Relaxed crystal structures

Li3FeO3 (Pnma), relaxed in r2SCAN:
{"group": "Pnma", "cell": {"a": 5.785, "b": 5.759, "c": 8.278}, "sites": [["Li", "4c", 0.2505, 0.25, 0.0233], ["Li", "8d", 0.003, 0.5186, 0.7509], ["Fe", "4c", 0.2845, 0.25, 0.483], ["O", "4a", 0, 0, 0], ["O", "4c", 0.0267, 0.25, 0.6117], ["O", "4c", 0.2437, 0.25, 0.261]]}

K2LiFeO3 (Cmme), relaxed in r2SCAN:
{"group": "Cmme", "cell": {"a": 5.918, "b": 10.512, "c": 6.552}, "sites": [["K", "4a", 0.25, 0, 0], ["K", "4g", 0, 0.25, 0.3415], ["Li", "4b", 0.25, 0, 0.5], ["Fe", "4g", 0, 0.25, 0.8219], ["O", "4e", 0.25, 0.25, 0], ["O", "8m", 0, 0.0993, 0.6711]]}
